Relaxed structures from a DFT study of H2S adsorbed on amorphous Ta2O5 with 4.7 OH per nm²

They can include metastable forms and reference structures, such as a clean host or a free molecule. Learned potentials proposed many of the starting structures, and made any amorphous part.

A slab (H14O66STa24), relaxed in r2SCAN+rVV10 with the first 49 atoms held:
105
Lattice="11.1278 0 0 -0.443 11.4116 0 0 0 29" pbc="T T F"
H 3.724 9.519 5
H 2.882 7.387 5.176
O 2.842 9.295 5.318
O 2.924 6.495 5.567
H 0.595 9.244 5.573
H 1.855 0.684 6.546
O 0.745 9.534 6.479
H 6.773 5.905 6.679
O 9.882 7.999 6.74
O 7.698 6.181 6.752
O 4.599 10.291 6.785
O 2.536 0.328 7.125
O 4.84 5.154 7.054
Ta 2.679 9.712 7.248
Ta 3.183 6.081 7.387
O 7.596 0.341 7.471
O 9.711 10.951 7.577
H 5.228 4.593 7.747
O 1.61 5.16 7.701
O 10.525 2.332 7.774
O 10.202 5.142 7.752
Ta 9.133 6.652 7.841
O 3.209 7.957 7.753
Ta 5.841 0.005 8.033
O 1.934 2.64 7.963
Ta 10.502 9.309 8.037
O 4.866 1.625 8.154
Ta 9.224 1.087 8.33
Ta 0.371 3.85 8.551
O 7.918 2.576 8.663
O 1.227 9.525 8.707
Ta 3.028 1.444 8.814
O 8.508 8.423 8.819
O 3.427 10.754 8.916
O -0.254 7.551 9.128
O 3.652 5.793 9.381
O 8.093 5.995 9.474
O 5.946 4.169 9.618
O 5.814 10.594 9.649
Ta 7.89 4.029 9.814
O 9.86 3.814 9.904
O 9.649 0.663 10.041
O 5.704 8.032 9.97
O 10.435 9.963 10.014
O 1.763 1.004 10.234
O 3.557 2.826 10.165
O 1.224 3.877 10.188
Ta 7.494 7.897 10.373
O 2.809 8.551 10.393
Ta 0.811 8.432 10.548
Ta 4.33 4.613 10.551
Ta 4.365 9.534 10.633
Ta -0.204 11.407 11.21
O 1.226 6.769 11.431
O -0.052 2.032 11.537
O 7.718 9.406 11.466
O 8.011 3.519 11.591
O 3.719 11.169 11.592
Ta 1.953 2.701 11.703
O 10.209 8.104 11.726
O 0.99 9.975 11.725
O 5.379 5.507 11.89
Ta 10.048 3.592 11.97
O 2.933 4.587 11.964
O 9.972 5.433 11.986
O 7.703 6.821 12.002
O 4.838 8.977 12.347
O 1.599 0.864 12.714
O 3.557 2.275 12.696
O 9.73 11.107 12.705
O 0.797 3.908 12.831
Ta 1.768 5.832 13.015
Ta 9.669 7.01 13.087
Ta 3.432 0.382 13.173
O 3.12 7.11 13.224
Ta 8.236 10.134 13.157
Ta 6.504 5.937 13.323
O 6.768 11.301 13.25
O 9.426 3.153 13.753
O 0.163 6.65 13.924
O 8.67 8.466 13.983
O 2.93 10.039 14.047
Ta 4.034 8.51 14.149
O 8.352 5.664 14.155
O 6.304 4.269 14.267
O 5.699 7.228 14.284
O 4.921 0.777 14.433
Ta 8.047 3.769 14.867
O 2.25 5.254 14.866
Ta 6.592 0.326 15.073
H 1.065 1.791 15.133
O 5.47 9.669 15.123
O 8.058 10.731 15.184
O 7.416 2.027 15.272
H 2.77 2.703 15.304
H 1.532 4.995 15.45
H 6.142 9.063 15.459
S 2.273 1.496 15.649
H 3.016 6.851 15.752
O 3.373 7.759 15.769
H 8.427 10.233 15.917
O 8.591 4.239 16.616
O 6.385 0.128 16.975
H 8.49 3.691 17.397
H 5.506 10.813 17.425

A slab (H14O66STa24), relaxed in r2SCAN+rVV10 with the first 49 atoms held:
105
Lattice="11.1278 0 0 -0.443 11.4116 0 0 0 29" pbc="T T F"
H 3.724 9.519 5
H 2.882 7.387 5.176
O 2.842 9.295 5.318
O 2.924 6.495 5.567
H 0.595 9.244 5.573
H 1.855 0.684 6.546
O 0.745 9.534 6.479
H 6.773 5.905 6.679
O 9.882 7.999 6.74
O 7.698 6.181 6.752
O 4.599 10.291 6.785
O 2.536 0.328 7.125
O 4.84 5.154 7.054
Ta 2.679 9.712 7.248
Ta 3.183 6.081 7.387
O 7.596 0.341 7.471
O 9.711 10.951 7.577
H 5.228 4.593 7.747
O 1.61 5.16 7.701
O 10.525 2.332 7.774
O 10.202 5.142 7.752
Ta 9.133 6.652 7.841
O 3.209 7.957 7.753
Ta 5.841 0.005 8.033
O 1.934 2.64 7.963
Ta 10.502 9.309 8.037
O 4.866 1.625 8.154
Ta 9.224 1.087 8.33
Ta 0.371 3.85 8.551
O 7.918 2.576 8.663
O 1.227 9.525 8.707
Ta 3.028 1.444 8.814
O 8.508 8.423 8.819
O 3.427 10.754 8.916
O -0.254 7.551 9.128
O 3.652 5.793 9.381
O 8.093 5.995 9.474
O 5.946 4.169 9.618
O 5.814 10.594 9.649
Ta 7.89 4.029 9.814
O 9.86 3.814 9.904
O 9.649 0.663 10.041
O 5.704 8.032 9.97
O 10.435 9.963 10.014
O 1.763 1.004 10.234
O 3.557 2.826 10.165
O 1.224 3.877 10.188
Ta 7.494 7.897 10.373
O 2.809 8.551 10.393
Ta 4.323 4.607 10.546
Ta 0.81 8.427 10.546
Ta 4.376 9.515 10.609
Ta -0.21 11.403 11.22
O 1.222 6.764 11.41
O 7.699 9.399 11.483
O 3.765 11.202 11.514
O -0.046 2.03 11.565
O 8.007 3.514 11.59
Ta 1.95 2.717 11.718
O 10.201 8.104 11.716
O 0.992 9.983 11.724
O 5.369 5.512 11.876
Ta 10.037 3.59 11.987
O 2.922 4.598 11.951
O 9.965 5.431 11.984
O 7.701 6.818 11.989
O 4.833 9.005 12.343
O 3.568 2.282 12.678
O 9.691 11.101 12.693
O 1.624 0.871 12.77
O 0.794 3.925 12.842
Ta 1.757 5.84 13.02
Ta 3.473 0.371 13.084
Ta 9.662 7.009 13.076
O 3.068 7.165 13.229
Ta 8.191 10.149 13.178
Ta 6.49 5.947 13.304
O 6.699 11.293 13.26
O 9.407 3.193 13.767
O 0.152 6.656 13.916
O 8.663 8.473 13.987
O 2.895 10.059 14.003
O 8.328 5.696 14.148
Ta 4.017 8.542 14.138
O 5.682 7.25 14.244
O 6.288 4.299 14.276
O 4.822 0.786 14.464
O 2.349 5.278 14.819
Ta 8.014 3.784 14.889
Ta 6.526 0.347 15.083
O 7.367 2.038 15.248
O 5.409 9.704 15.151
O 7.998 10.755 15.186
H 1.882 4.604 15.32
H 5.978 9.16 15.716
H 3.045 6.874 15.765
H 7.915 7.69 15.842
O 3.429 7.772 15.783
H 8.36 10.305 15.954
O 8.548 4.304 16.61
H 6.248 7.044 16.601
O 6.358 0.16 16.976
H 8.399 5.185 16.989
S 7.4 7.544 17.086
H 5.589 10.844 17.507

A slab (H14O66STa24), relaxed in r2SCAN+rVV10 with the first 49 atoms held:
105
Lattice="11.1278 0 0 -0.443 11.4116 0 0 0 29" pbc="T T F"
H 3.724 9.519 5
H 2.882 7.387 5.176
O 2.842 9.295 5.318
O 2.924 6.495 5.567
H 0.595 9.244 5.573
H 1.855 0.684 6.546
O 0.745 9.534 6.479
H 6.773 5.905 6.679
O 9.882 7.999 6.74
O 7.698 6.181 6.752
O 4.599 10.291 6.785
O 2.536 0.328 7.125
O 4.84 5.154 7.054
Ta 2.679 9.712 7.248
Ta 3.183 6.081 7.387
O 7.596 0.341 7.471
O 9.711 10.951 7.577
H 5.228 4.593 7.747
O 1.61 5.16 7.701
O 10.525 2.332 7.774
O 10.202 5.142 7.752
Ta 9.133 6.652 7.841
O 3.209 7.957 7.753
Ta 5.841 0.005 8.033
O 1.934 2.64 7.963
Ta 10.502 9.309 8.037
O 4.866 1.625 8.154
Ta 9.224 1.087 8.33
Ta 0.371 3.85 8.551
O 7.918 2.576 8.663
O 1.227 9.525 8.707
Ta 3.028 1.444 8.814
O 8.508 8.423 8.819
O 3.427 10.754 8.916
O -0.254 7.551 9.128
O 3.652 5.793 9.381
O 8.093 5.995 9.474
O 5.946 4.169 9.618
O 5.814 10.594 9.649
Ta 7.89 4.029 9.814
O 9.86 3.814 9.904
O 9.649 0.663 10.041
O 5.704 8.032 9.97
O 10.435 9.963 10.014
O 1.763 1.004 10.234
O 3.557 2.826 10.165
O 1.224 3.877 10.188
Ta 7.494 7.897 10.373
O 2.809 8.551 10.393
Ta 0.811 8.432 10.548
Ta 4.329 4.612 10.551
Ta 4.365 9.534 10.633
Ta -0.203 11.406 11.212
O 1.225 6.769 11.432
O -0.051 2.031 11.539
O 7.717 9.404 11.47
O 8.011 3.519 11.589
O 3.723 11.168 11.595
Ta 1.954 2.701 11.705
O 10.208 8.104 11.725
O 0.989 9.974 11.726
O 5.382 5.495 11.893
Ta 10.048 3.592 11.967
O 2.93 4.589 11.961
O 9.973 5.432 11.986
O 7.703 6.819 12.002
O 4.838 8.97 12.345
O 1.605 0.864 12.716
O 3.56 2.278 12.696
O 9.73 11.106 12.706
O 0.796 3.906 12.835
Ta 1.767 5.831 13.017
Ta 9.667 7.009 13.086
Ta 3.441 0.387 13.177
O 3.117 7.108 13.23
Ta 8.235 10.135 13.161
Ta 6.511 5.929 13.323
O 6.775 11.307 13.261
O 9.415 3.152 13.747
O 0.159 6.647 13.928
O 8.672 8.465 13.988
O 2.938 10.04 14.047
Ta 4.038 8.509 14.149
O 8.353 5.67 14.161
O 6.321 4.258 14.267
O 5.7 7.214 14.285
O 4.934 0.781 14.431
Ta 8.051 3.754 14.882
O 2.259 5.249 14.864
Ta 6.599 0.326 15.09
O 5.484 9.658 15.105
H 1.082 1.779 15.169
O 8.061 10.732 15.191
O 7.429 2.019 15.319
H 2.798 2.681 15.316
H 1.554 4.926 15.433
H 6.16 9.055 15.439
S 2.299 1.476 15.659
H 3.018 6.856 15.763
O 3.379 7.762 15.772
H 8.443 10.253 15.93
O 8.664 4.253 16.598
H 8.817 5.149 16.906
O 6.348 0.089 16.975
H 5.456 10.774 17.41

A slab (H14O66STa24), relaxed in r2SCAN+rVV10 with the first 49 atoms held:
105
Lattice="11.1278 0 0 -0.443 11.4116 0 0 0 29" pbc="T T F"
H 3.724 9.519 5
H 2.882 7.387 5.176
O 2.842 9.295 5.318
O 2.924 6.495 5.567
H 0.595 9.244 5.573
H 1.855 0.684 6.546
O 0.745 9.534 6.479
H 6.773 5.905 6.679
O 9.882 7.999 6.74
O 7.698 6.181 6.752
O 4.599 10.291 6.785
O 2.536 0.328 7.125
O 4.84 5.154 7.054
Ta 2.679 9.712 7.248
Ta 3.183 6.081 7.387
O 7.596 0.341 7.471
O 9.711 10.951 7.577
H 5.228 4.593 7.747
O 1.61 5.16 7.701
O 10.525 2.332 7.774
O 10.202 5.142 7.752
Ta 9.133 6.652 7.841
O 3.209 7.957 7.753
Ta 5.841 0.005 8.033
O 1.934 2.64 7.963
Ta 10.502 9.309 8.037
O 4.866 1.625 8.154
Ta 9.224 1.087 8.33
Ta 0.371 3.85 8.551
O 7.918 2.576 8.663
O 1.227 9.525 8.707
Ta 3.028 1.444 8.814
O 8.508 8.423 8.819
O 3.427 10.754 8.916
O -0.254 7.551 9.128
O 3.652 5.793 9.381
O 8.093 5.995 9.474
O 5.946 4.169 9.618
O 5.814 10.594 9.649
Ta 7.89 4.029 9.814
O 9.86 3.814 9.904
O 9.649 0.663 10.041
O 5.704 8.032 9.97
O 10.435 9.963 10.014
O 1.763 1.004 10.234
O 3.557 2.826 10.165
O 1.224 3.877 10.188
Ta 7.494 7.897 10.373
O 2.809 8.551 10.393
Ta 0.817 8.43 10.54
Ta 4.329 4.611 10.553
Ta 4.377 9.519 10.609
Ta -0.209 11.404 11.218
O 1.23 6.738 11.375
O 7.717 9.407 11.465
O 3.766 11.218 11.506
O -0.051 2.026 11.556
O 8.005 3.515 11.586
Ta 1.943 2.713 11.714
O 10.238 8.098 11.736
O 1.002 9.986 11.716
O 5.387 5.485 11.902
Ta 10.041 3.595 11.972
O 2.923 4.602 11.96
O 9.966 5.439 11.986
O 7.705 6.834 12.002
O 4.824 9.015 12.339
O 3.551 2.298 12.707
O 9.703 11.106 12.695
O 1.622 0.872 12.76
O 0.779 3.924 12.811
Ta 1.732 5.846 12.994
Ta 3.472 0.375 13.079
Ta 9.66 7.013 13.088
O 3.023 7.209 13.196
Ta 8.197 10.155 13.164
O 6.705 11.296 13.243
Ta 6.492 5.958 13.342
O 9.4 3.188 13.75
O 0.171 6.638 13.939
O 8.668 8.483 13.969
O 2.882 10.079 14.011
O 8.349 5.689 14.14
Ta 3.984 8.543 14.133
O 5.645 7.26 14.253
O 6.284 4.353 14.362
O 4.822 0.792 14.454
H 3.049 4.495 14.847
O 2.365 5.169 14.772
Ta 8.052 3.787 14.903
Ta 6.527 0.357 15.067
O 5.41 9.701 15.122
O 7.351 2.047 15.224
O 7.995 10.757 15.175
H 6.065 9.105 15.505
H 3.017 6.897 15.816
O 3.346 7.809 15.771
H 8.403 10.34 15.937
H 1.043 5.177 16.232
O 8.652 4.23 16.599
H 0.01 6.752 16.651
H 9.511 4.655 16.856
O 6.339 0.163 16.959
S 0.282 5.598 17.28
H 5.476 10.856 17.435
